Relaxed structures: amorphous Zn60Al40 oxide

A learned potential made each cell by melting and quenching, and DFT then relaxed it at 0 K.

A cell of the glass, with its volume free (Al18O54Zn27), relaxed in r2SCAN+rVV10:
99
Lattice="10.4866 0 0 0 10.4866 0 0 0 10.4866" pbc="T T T"
O 3.937 3.707 0.022
Zn 3.178 8.184 0.1
O 3.798 10.055 0.239
O 0.966 2.052 0.458
Al 6.053 6.364 0.516
Zn 1.733 0.166 0.601
O 8.516 1.841 0.554
O 4.317 6.607 0.58
O 6.833 4.773 0.86
O 1.468 8.556 1.018
O 10.019 5.011 1.102
Zn 2.595 2.926 1.152
Zn 5.428 3.392 1.224
Al 8.141 8.542 1.471
Zn 10.02 2.528 1.632
Al 4.459 0.33 1.692
O 9.721 7.83 1.651
O 5.786 1.498 1.759
Zn 8.356 5.669 1.845
O 6.983 7.244 1.762
Al 7.502 1.194 1.871
O 2.945 1.165 2.099
O 2.081 4.477 2.139
Zn 3.405 5.825 2.082
O 7.668 9.982 2.331
Al 0.507 4.928 2.602
Al 0.831 7.945 2.626
O 4.777 9.507 2.809
O 4.724 4.531 2.907
O 2.563 7.36 2.969
O 8.448 1.782 3.235
O 10.241 3.525 3.362
O 0.303 6.393 3.562
O 0.378 9.352 3.63
Zn 6.164 5.602 3.67
Al 3.691 8.43 3.703
Zn 9.116 10.223 3.738
O 8.048 5.107 3.752
Zn 6.405 8.929 3.804
Zn 2.997 0.842 4.012
Al 8.552 3.29 4.246
O 5.029 7.309 4.257
Al 3.866 3.886 4.365
O 8.174 8.327 4.357
O 4.2 2.204 4.588
Zn 9.063 6.686 4.692
O 2.79 9.512 4.72
O 2.256 4.302 4.942
Zn 0.9 2.97 5.004
O 6.958 3.063 5.016
Al 0.982 9.86 5.226
O 1.514 1.147 5.255
Zn 5.831 1.475 5.258
Zn 1.383 6.019 5.326
O 4.935 4.89 5.48
O 6.326 10.152 5.461
O 9.66 0.15 5.644
O 9.508 3.064 5.832
Al 4.494 6.578 5.792
O 2.858 7.008 6.102
Zn 8.127 9.426 6.081
O 10.125 6.072 6.243
Al 6.179 3.903 6.332
O 0.93 8.8 6.68
Al 9.74 1.532 6.79
Zn 5.298 9.31 6.885
O 5.455 7.355 6.994
Zn 2.428 1.106 7.058
Zn 9.16 4.642 7.138
O 7.221 5.067 7.099
O 5.515 2.545 7.197
Al 2.499 8.297 7.323
O 8.267 8.189 7.44
O 3.419 9.843 7.367
Zn 10.071 7.626 7.558
O 0.724 1.856 7.659
O 8.566 1.211 8.025
Al 6.164 6.131 8.036
Zn 6.72 1.369 8.27
O 4.832 4.955 8.347
O 3.337 1.999 8.593
O 5.984 10.089 8.561
O 2.797 7.5 8.837
Al 4.684 3.206 8.875
Zn 4.175 0.237 9.004
O 9.264 4.329 9.033
Zn 7.318 8.73 8.985
Zn 1.43 2.814 9.13
O 1.52 4.716 9.384
Zn 3.223 5.633 9.353
O 10.325 7.053 9.445
O 6.659 6.919 9.487
Zn 9.396 0.617 9.665
O 6.177 2.621 9.678
O 0.458 10.026 9.731
Al 10.448 5.343 9.851
Zn 7.829 3.52 9.956
O 8.564 9.194 10.376
Al 10.397 8.492 10.477

A cell of the glass, with its volume free (Al18O54Zn27), relaxed in r2SCAN+rVV10:
99
Lattice="10.4475 0 0 0 10.4475 0 0 0 10.4475" pbc="T T T"
O 9.026 2.432 0.007
Al 2.198 2.122 0.056
Zn 7.731 7.837 0.088
O 3.562 6.755 0.238
O 2.058 3.817 0.546
O 0.737 1.34 0.737
Al 2.004 7.442 0.721
Zn 5.205 4.045 0.754
O 9.502 5.292 0.819
O 6.251 6.654 0.787
O 1.98 9.175 0.889
Zn 0.038 9.593 0.902
Al 3.224 10.411 0.945
Zn 0.015 3.631 0.988
O 6.994 3.853 1.189
O 6.431 1.19 1.292
Al 7.767 2.311 1.261
O 9.269 7.974 1.265
Al 6.287 9.904 1.29
Zn 7.641 5.543 1.643
O 4.602 9.63 1.637
O 3.221 1.622 1.792
Zn 4.615 6.691 1.948
O 1.582 6.735 2.298
O 4.34 4.665 2.36
Zn 10.154 6.283 2.428
Zn 2.538 3.618 2.549
Zn 5.044 1.508 2.642
Zn 0.065 1.571 2.621
O 6.937 9.126 2.738
O 9.811 9.919 2.74
O 8.613 2.06 2.788
O 0.629 3.589 2.871
Al 8.572 8.479 2.872
O 8.239 6.578 3.167
O 3.849 7.514 3.5
O 6.101 2.787 3.748
Zn 5.032 9.107 3.677
Al 4.938 4.047 3.932
O 1.191 0.889 4.03
Al 2.055 7.023 4.021
O 4.732 0.468 4.326
Al 7.76 2.503 4.262
Al 0.17 9.837 4.316
O 3.412 3.234 4.393
Zn 2.992 1.207 4.488
O 0.311 6.17 4.522
Zn 0.006 4.201 4.6
O 9.134 8.549 4.647
O 1.426 8.597 4.642
Zn 7.599 5.54 4.716
O 8.574 3.905 4.891
O 5.706 5.251 4.912
Zn 4.586 6.736 5.201
O 2.777 6.043 5.434
O 7.505 1.338 5.589
Al 9.911 7.25 5.612
O 5.639 8.367 5.574
Zn 7.513 8.675 5.774
O 10.101 0.111 5.888
Zn 5.548 1.233 5.958
Zn 0.876 1.562 6.017
Zn 2.993 4.064 6.142
O 0.955 3.432 6.18
O 8.284 6.707 6.253
Zn 1.998 9.216 6.442
O 2.511 0.614 6.477
Al 8.695 0.707 6.718
O 4.517 2.784 7.018
O 0.378 7.79 7.038
Al 5.007 8.614 7.239
Zn 2.047 6.673 7.288
O 3.332 8.145 7.378
O 7.997 9.674 7.4
O 5.208 10.345 7.51
Al 7.457 6.331 7.771
O 9.356 1.8 7.903
Al 0.826 3.746 7.919
O 6.968 4.672 7.946
O 2.23 4.859 7.931
Zn 3.616 1.064 7.976
O 5.969 7.31 8.043
Al 5.615 3.52 8.22
Zn 9.603 8.745 8.265
O 9.916 4.601 8.589
Zn 8.292 3.304 8.686
Zn 6.686 0.287 8.798
O 6.589 2.192 8.817
O 1.229 2.339 8.919
O 8.626 6.975 8.988
O 4.677 4.459 9.436
Al 10.192 1.369 9.508
O 10.046 10.067 9.516
Zn 5.168 6.515 9.596
Al 9.942 5.972 9.694
O 3.311 0.884 9.847
Zn 2.725 5.149 9.789
O 1.044 6.737 9.862
O 6.824 9.442 10.167

A cell of the glass, with its volume free (Al18O54Zn27), relaxed in r2SCAN+rVV10:
99
Lattice="10.5191 0 0 0 10.5191 0 0 0 10.5191" pbc="T T T"
O 1.487 7.246 0.146
Al 5.653 5.489 0.16
O 6.861 9.247 0.32
O 1.437 4.406 0.355
Al 0.367 5.943 0.429
Al 3.176 7.039 0.465
Zn 0.015 1.213 0.561
O 3.426 2.239 0.646
O 9.472 7.419 0.635
O 5.735 3.803 0.689
Zn 7.562 7.431 0.802
Al 7.496 3.269 1.06
Zn 2.646 9.997 1.127
O 9.251 10.432 1.057
O 7.96 5.2 1.151
O 6.89 1.601 1.353
Al 2.135 3.155 1.391
O 5.807 6.815 1.361
O 4.592 10.374 1.427
Al 7.554 10.494 1.43
Zn 4.998 1.995 1.765
O 0.815 2.111 2.053
O 3.301 6.637 2.165
O 0.122 5.75 2.265
Zn 10.415 7.96 2.269
O 8.807 3.284 2.415
O 1.534 9.158 2.507
Al 8.999 5.062 2.564
O 2.733 3.732 2.933
Al 4.913 6.963 2.864
O 6.949 9.928 3.007
Zn 1.913 5.447 3.121
Al 5.216 10.104 3.086
Al 10.037 2.345 3.25
O 4.571 8.561 3.6
O 4.874 1.244 3.709
Zn 2.651 8.192 3.827
O 9.467 8.605 3.771
Zn 0.358 10.042 3.822
O 9.522 0.87 4.019
O 8.354 5.765 4.004
Zn 3.029 2.265 4.122
O 5.456 5.86 4.079
Zn 8.066 10.088 4.6
O 10.235 3.34 4.724
O 2.566 6.303 4.715
O 6.732 3.449 4.846
Al 6.904 5.194 4.809
O 1.931 1.013 5.018
Zn 9.026 7.332 5.121
Al 5.593 2.039 5.218
Zn 4.052 5.152 5.234
O 1.446 8.824 5.281
O 4.141 3.182 5.442
Zn 8.403 2.589 5.49
O 7.188 1.125 5.803
Zn 0.68 2.225 6.057
Zn 1.645 7.067 6.192
O 8.051 8.77 6.2
Al 1.651 10.253 6.201
O 10.28 6.446 6.314
Zn 10.162 4.586 6.353
O 7.105 5.857 6.419
O 4.982 0.854 6.528
O 0.249 0.525 6.974
Zn 6.625 7.688 6.982
O 1.341 3.765 7.15
O 8.992 3.298 7.241
Zn 3.298 3.478 7.193
O 4.314 5.174 7.246
Zn 9.147 9.906 7.385
Al 6.498 1.109 7.591
O 2.63 9.967 7.63
Zn 6.277 4.622 7.673
Al 3.982 0.497 7.866
O 5.081 7.943 7.929
O 2.281 7.048 7.99
O 6.005 2.771 8.164
Al 4 6.617 8.228
Zn 10.344 6.935 8.167
O 8.086 0.756 8.33
O 3.143 1.973 8.411
O 10.278 8.757 8.51
Zn 1.414 0.967 8.685
Al 8.916 2.276 8.676
Zn 0.963 3.899 9.044
O 5.271 0.276 9.052
Zn 1.897 8.666 9.069
O 10.186 5.462 9.341
O 6.686 5.784 9.281
O 0.043 2.142 9.362
Zn 8.365 5.037 9.638
Zn 4.735 2.592 9.693
O 4.068 5.929 9.934
O 8.256 3.135 10.014
Zn 9.954 9.159 10.335
O 1.31 10.293 10.27
O 3.706 8.618 10.356
Al 5.202 9.593 10.368

A cell of the glass, with its volume free (Al18O54Zn27), relaxed in r2SCAN+rVV10:
99
Lattice="10.5156 0 0 0 10.5156 0 0 0 10.5156" pbc="T T T"
O 3.079 5.388 0.011
O 4.809 7.429 0.113
Al 10.166 10.176 0.104
O 7.487 6.986 0.244
Zn 2.14 1.531 0.267
O 0.598 3.978 0.28
O 8.439 4.197 0.266
Zn 4.673 10.128 0.318
O 9.333 1.175 0.421
Al 9.223 7.117 0.491
O 5.49 4.41 0.59
O 6.738 2.173 0.692
Al 4.986 2.638 0.926
Al 4.533 5.878 0.875
O 1.158 0.074 0.962
Al 2.081 4.417 1.04
O 9.557 8.768 1.01
Zn 2.159 8.787 1.263
O 6.321 9.989 1.292
O 3.008 2.953 1.412
Al 9.79 4.375 1.377
Zn 6.337 8.089 1.353
Zn 7.741 0.735 1.53
Zn 7.164 3.795 1.728
O 9.706 6.078 1.805
O 3.734 9.826 2.223
Zn 10.399 1.473 2.313
O 4.98 2.111 2.637
O 1.736 5.118 2.565
O 4.568 6.192 2.605
O 9.591 3.332 2.774
O 2.17 7.604 2.839
Zn 5.382 0.172 2.949
Zn 8.886 8.863 2.92
O 8.971 0.317 3.038
Al 3.304 2.523 3.234
Zn 0.47 6.597 3.188
O 7.077 8.008 3.202
O 6.871 4.532 3.441
O 1.465 1.976 3.482
Al 3.053 5.857 3.519
Zn 6.277 6.356 3.627
Zn 2.832 9.106 3.826
O 3.524 4.105 4.045
O 10.058 8.034 4.212
Zn 8.335 3.875 4.414
Zn 0.414 3.429 4.538
O 6.575 0.102 4.586
O 3.586 1.278 4.628
Zn 5.29 4.06 4.665
Zn 8.467 0.773 4.874
O 0.284 5.328 4.899
Al 1.899 1.122 5.026
Zn 6.774 8.742 5.108
O 1.576 9.92 5.092
O 3.011 6.614 5.159
O 9.138 2.492 5.446
Zn 5.265 1.169 5.491
O 5.578 5.908 5.625
Zn 9.464 6.528 5.63
Al 0.162 8.963 5.577
O 6.197 2.886 5.846
O 7.822 7.416 6.023
O 4.981 8.674 6.024
O 1.336 2.326 6.12
O 9.394 10.022 6.135
Al 4.318 7.065 6.238
O 8.296 4.787 6.291
Zn 1.546 5.972 6.307
Al 7.048 5.976 6.647
O 0.513 7.662 6.746
Al 8.597 3.091 7.104
O 5.053 1.161 7.533
Al 5.861 2.824 7.549
Zn 5.485 9.716 7.632
Al 1.144 2.976 7.704
O 8.271 1.427 7.832
O 1.658 4.708 7.806
Al 8.788 10.29 7.778
O 3.699 6.869 7.896
O 10.006 3.356 8.156
O 7.308 9.426 8.203
O 4.375 3.434 8.262
O 6.508 6.203 8.273
O 7.213 3.537 8.357
Al 3.794 1.778 8.639
Zn 3.415 5.045 8.608
Zn 0.563 8.072 8.66
O 2.06 1.919 8.798
O 10.059 9.783 8.916
Zn 7.242 7.784 9.011
Zn 10.505 4.967 9.109
O 4.206 9.534 9.057
Al 3.637 7.908 9.346
O 9.88 6.703 9.433
Zn 8.241 2.326 9.727
Zn 6.987 5.025 9.719
O 2.012 8.116 9.963
O 4.233 1.469 10.307

A cell of the glass, with its volume free (Al18O54Zn27), relaxed in r2SCAN+rVV10:
99
Lattice="10.557 0 0 0 10.557 0 0 0 10.557" pbc="T T T"
O 4.886 8.39 0.04
O 2.403 1.966 0.061
Zn 0.227 8.026 0.342
Zn 8.063 8.77 0.34
Al 7.415 5.695 0.418
Al 5.135 10.109 0.387
O 2.261 8.128 0.567
Zn 1.949 10.103 0.601
O 3.368 5.79 0.862
O 6.811 10.061 0.919
O 7.681 2.311 0.956
O 4.58 2.776 0.985
Al 3.781 7.518 1.109
O 3.752 0.063 1.427
Zn 9.171 3.517 1.402
O 0.621 3.666 1.374
O 7.749 7.179 1.4
O 0.212 9.773 1.406
O 0.045 6.572 1.522
Al 3.299 1.768 1.628
O 6.453 4.94 1.696
Zn 1.513 5.461 1.731
Zn 4.446 4.632 1.837
Zn 7.716 0.65 2.065
Zn 6.231 2.972 2.176
O 4.596 7.474 2.697
Zn 9.343 7.004 2.765
Zn 6.358 6.528 2.898
O 2.51 2.358 3.019
O 9.285 0.919 3.065
Al 10.288 10.075 3.051
Zn 0.576 3.37 3.383
O 9.162 3.736 3.361
O 6.498 1.529 3.479
O 4.727 3.998 3.589
O 2.007 4.955 3.574
O 9.281 8.748 3.717
Al 3.956 8.183 4.17
O 0.983 10.389 4.244
Zn 8.378 2.063 4.252
Al 3.078 3.639 4.34
O 2.203 7.99 4.35
O 4.732 9.739 4.578
Al 5.433 0.82 4.723
Zn 2.198 1.192 4.662
O 6.967 5.969 4.666
O 9.82 6.351 4.734
Zn 8.616 4.807 4.886
Zn 1.297 6.196 4.862
O 3.995 1.814 5.1
O 1.353 2.933 5.189
Zn 5.624 4.573 5.237
Al 9.336 7.974 5.293
Al 1.466 9.179 5.401
O 4.362 7.354 5.672
O 3.633 4.461 5.892
O 6.616 0.769 6.048
O 8.635 2.9 5.958
Zn 6.415 7.21 6.258
O 0.106 8.57 6.271
O 2.568 9.981 6.521
Zn 0.033 2.822 6.601
O 8.125 8.166 6.551
Zn 4.357 9.32 6.586
O 5.981 3.283 6.722
O 1.809 6.052 6.739
Al 3.665 6.062 6.746
Zn 4.065 2.763 6.843
Al 7.349 2.169 7.007
O 5.521 5.733 7.156
Zn 7.27 9.882 7.249
O 0.412 1.099 7.448
O 10.026 4.519 7.718
O 5.763 8.77 7.676
Al 1.992 0.477 7.855
Zn 9.839 8.284 8.003
O 3.197 1.707 8.136
Al 0.846 5.547 8.132
O 7.935 0.886 8.225
Al 6.088 4.471 8.275
O 3.564 6.767 8.473
O 7.509 3.361 8.577
Zn 9.783 0.605 8.932
O 4.631 3.753 9.037
O 0.467 7.075 8.968
Zn 5.435 7.39 8.979
Al 9.118 3.855 9.086
Zn 2.263 8.061 9.071
O 1.828 9.927 9.188
O 1.625 4.437 9.319
O 6.485 5.84 9.505
Zn 3.416 5.145 9.586
O 9.307 9.271 9.555
O 5.227 0.863 9.749
Al 4.033 2.186 9.673
O 10.088 2.478 9.697
Zn 7.054 1.601 9.863
Al 1.061 3.09 10.342
O 8.848 4.842 10.498

A cell of the glass, with its volume free (Al18O54Zn27), relaxed in r2SCAN+rVV10:
99
Lattice="10.578 0 0 0 10.578 0 0 0 10.578" pbc="T T T"
Zn 2.564 7.462 0.137
O 5.885 2.998 0.224
Al 9.673 7.898 0.404
O 2.78 5.602 0.506
O 0.734 8.401 0.522
O 8.764 9.449 0.501
Zn 1.722 1.909 0.671
Zn 6.06 6.789 0.935
O 5.699 10.305 0.886
Al 9.751 0.264 1.016
O 0.98 3.693 0.997
Al 3.896 10.388 0.987
O 8.594 1.531 1.404
O 3.307 8.782 1.371
Al 8.528 5.013 1.516
O 9.1 6.682 1.533
O 3.04 1.112 1.778
Al 5.802 3.656 1.84
O 6.8 5.115 1.929
Zn 3.287 5.476 2.407
O 6.587 7.93 2.383
Al 6.135 9.593 2.432
O 0.037 0.104 2.572
Al 0.652 4.095 2.645
O 4.278 3.831 2.699
O 9.48 4.247 2.784
Al 7.909 1.513 3
O 6.609 2.629 3.021
Zn 8.269 7.388 3.136
Al 3.457 8.472 3.058
Zn 3.413 2.187 3.267
O 4.6 9.802 3.312
O 7.272 10.498 3.432
O 1.598 5.325 3.488
O 4.124 6.909 3.452
O 1.254 2.687 3.672
Al 0.385 9.348 3.742
O 1.852 8.437 3.777
Al 0.216 1.307 3.933
O 9.483 8.508 4.142
O 9.14 1.788 4.295
Zn 5.738 6.883 4.511
Zn 5.792 3.354 4.643
Zn 8.8 4.555 4.553
O 7.793 6.304 4.765
Zn 5.548 0.005 4.882
O 4.573 1.69 4.872
Zn 1.717 6.861 4.871
O 0.631 0.009 4.997
Zn 8.132 9.621 5.15
Zn 1.539 4.23 5.254
O 6.064 8.79 5.44
O 5.299 5.022 5.509
O 7.544 3.49 5.634
O 10.398 5.024 5.643
Zn 9.467 6.988 5.763
Al 8.501 2.07 5.977
O 7.413 0.687 6.139
O 2.993 3.452 6.232
O 2.711 6.089 6.285
Al 3.728 1.875 6.4
Zn 7.016 5.304 6.532
O 0.571 7.797 6.487
Al 3.936 4.929 6.629
Zn 1.287 9.826 6.654
O 8.333 8.449 6.797
O 2.703 0.577 6.953
Al 6.6 8.453 7.09
O 9.763 2.35 7.162
O 5.963 6.885 7.409
Zn 10.238 4.245 7.508
O 8.525 5.192 7.686
Zn 6.438 0.918 7.835
O 4.85 2.004 7.792
Zn 1.653 6.674 7.839
Zn 9.801 8.353 8.032
O 0.126 10.014 8.198
O 4.444 4.921 8.328
O 6.044 9.563 8.383
Zn 9.791 1.081 8.628
Zn 2.893 1.314 8.716
O 0.98 5.045 8.739
O 2.446 8.164 8.768
Al 5.384 6.278 8.937
Zn 4.227 8.965 8.988
O 7.859 1.121 9.191
Al 8.423 5.636 9.34
Zn 4.687 3.291 9.377
O 9.323 7.156 9.441
O 2.716 2.927 9.724
Zn 1.34 9.652 9.734
O 6.797 5.909 9.865
O 3.28 10.475 9.901
O 4.762 7.415 10.109
Zn 7.116 10.103 10.139
Al 1.821 4.438 10.176
O 0.302 0.88 10.391
Zn 7.792 2.611 10.456
O 8.805 4.32 10.495
